Relaxed crystal structures

LaAu2Al2 (I4/mmm), relaxed in r2SCAN:
{"group": "I4/mmm", "cell": {"a": 4.323, "c": 11.251}, "sites": [["La", "2a", 0, 0, 0], ["Al", "4d", 0, 0.5, 0.25], ["Au", "4e", 0, 0, 0.3754]]}

LaIr2Al2 (I4/mmm), relaxed in r2SCAN:
{"group": "I4/mmm", "cell": {"a": 4.059, "c": 11.479}, "sites": [["La", "2a", 0, 0, 0], ["Al", "4d", 0, 0.5, 0.25], ["Ir", "4e", 0, 0, 0.3807]]}

LaPt2Al2 (I4/mmm), relaxed in PBEsol:
{"group": "I4/mmm", "cell": {"a": 4.168, "c": 11.108}, "sites": [["La", "2a", 0, 0, 0], ["Al", "4d", 0, 0.5, 0.25], ["Pt", "4e", 0, 0, 0.3782]]}
